Relaxed surfaces of GdCu2Ge2 (I4/mmm)

Miller indices refer to the conventional cell with roughly a = 4.1 Å, c = 10.3 Å. A slab's termination, or an adsorbate's site, needn't be the most stable one. Unless it was free, the lattice is the bulk crystal's, which may come from another functional.

A (101) slab (4 Cu, 2 Gd and 4 Ge atoms, net moment 0.1 μB), relaxed in RPBE with the first 4 atoms held:
10
Lattice="4.14 0 0 -2.07 5.6046 0 0 0 22.1612" pbc="T T F"
Cu 2.07 5.486 9.636
Gd 0 3.071 10.599
Cu 2.07 0.656 11.562
Ge 2.07 5.003 12.061
Ge 2.07 3.469 8.03
Cu 0 4.672 8.099
Ge 2.07 1.234 9.165
Cu 0 1.477 13.361
Ge 2.07 2.672 13.514
Gd 0 4.759 14.166

A (101) slab (4 Cu, 2 Gd and 4 Ge atoms, net moment 0.1 μB), relaxed in RPBE with the first 5 atoms held:
10
Lattice="4.14 0 0 -2.07 5.6046 0 0 0 22.1612" pbc="T T F"
Ge 2.07 3.469 6.78
Cu 0 4.672 6.849
Ge 2.07 1.234 7.915
Cu 2.07 5.486 8.386
Gd 0 3.071 9.349
Cu 2.07 0.755 10.37
Ge 2.07 4.913 10.786
Cu 0 1.414 12.084
Ge 2.07 2.622 12.29
Gd 0 4.723 12.906

A (101) slab (4 Cu, 2 Gd and 4 Ge atoms, net moment 0.1 μB), relaxed in RPBE with the first 5 atoms held:
10
Lattice="4.14 0 0 -2.07 5.6046 0 0 0 22.1612" pbc="T T F"
Gd 0 4.759 6.745
Ge 2.07 2.672 7.397
Cu 0 1.477 7.55
Ge 2.07 5.003 8.85
Cu 2.07 0.656 9.349
Gd 0 3.062 10.257
Cu 2.07 5.544 11.332
Ge 2.07 1.267 11.738
Cu 0 4.683 12.778
Ge 2.07 3.49 12.87

A (101) slab with H added as an adsorbate (8 Cu, 4 Gd, 8 Ge and 1 H atoms, net moment 0.1 μB), relaxed in RPBE with the first 10 atoms held:
21
Lattice="2.07 5.6046 0 -8.28 0 0 0 0 22.1612" pbc="T T F"
Ge -6.21 3.469 6.78
Ge -2.07 3.469 6.78
Cu -4.14 4.672 6.849
Cu 0 4.672 6.849
Ge -6.21 1.234 7.915
Ge -2.07 1.234 7.915
Cu -6.21 5.486 8.386
Cu -2.07 5.486 8.386
Gd -4.14 3.071 9.349
Gd 0 3.071 9.349
Cu -6.194 0.795 10.394
Cu -2.083 0.75 10.386
Ge -2.078 4.915 10.71
Ge -6.203 4.94 10.809
Cu 0.004 1.443 12.102
Ge -2.071 2.68 12.135
Cu -4.143 1.39 12.234
Ge -6.214 2.693 12.227
Gd -4.068 4.809 12.925
Gd -0.077 4.759 12.924
H -4.129 0.321 13.611

A (101) slab with CH3 added as an adsorbate (1 C, 8 Cu, 4 Gd, 8 Ge and 3 H atoms, net moment 0.1 μB), relaxed in RPBE with the first 10 atoms held:
24
Lattice="2.07 5.6046 0 -8.28 0 0 0 0 22.1612" pbc="T T F"
Ge -6.21 3.469 6.78
Ge -2.07 3.469 6.78
Cu -4.14 4.672 6.849
Cu 0 4.672 6.849
Ge -6.21 1.234 7.915
Ge -2.07 1.234 7.915
Cu -6.21 5.486 8.386
Cu -2.07 5.486 8.386
Gd -4.14 3.071 9.349
Gd 0 3.071 9.349
Cu -6.183 0.678 10.359
Cu -2.101 0.721 10.39
Ge -6.216 4.905 10.741
Ge -2.067 4.879 10.868
Cu -0.047 1.488 11.944
Ge -6.198 2.592 12.043
Cu -4.107 1.4 12.097
Ge -2.089 2.686 12.379
Gd -4.353 4.695 13.025
Gd 0.195 4.727 13.027
C -6.271 5.098 14.88
H -0.679 0.386 15.119
H 1.559 4.236 15.422
H -5.343 5.302 15.46
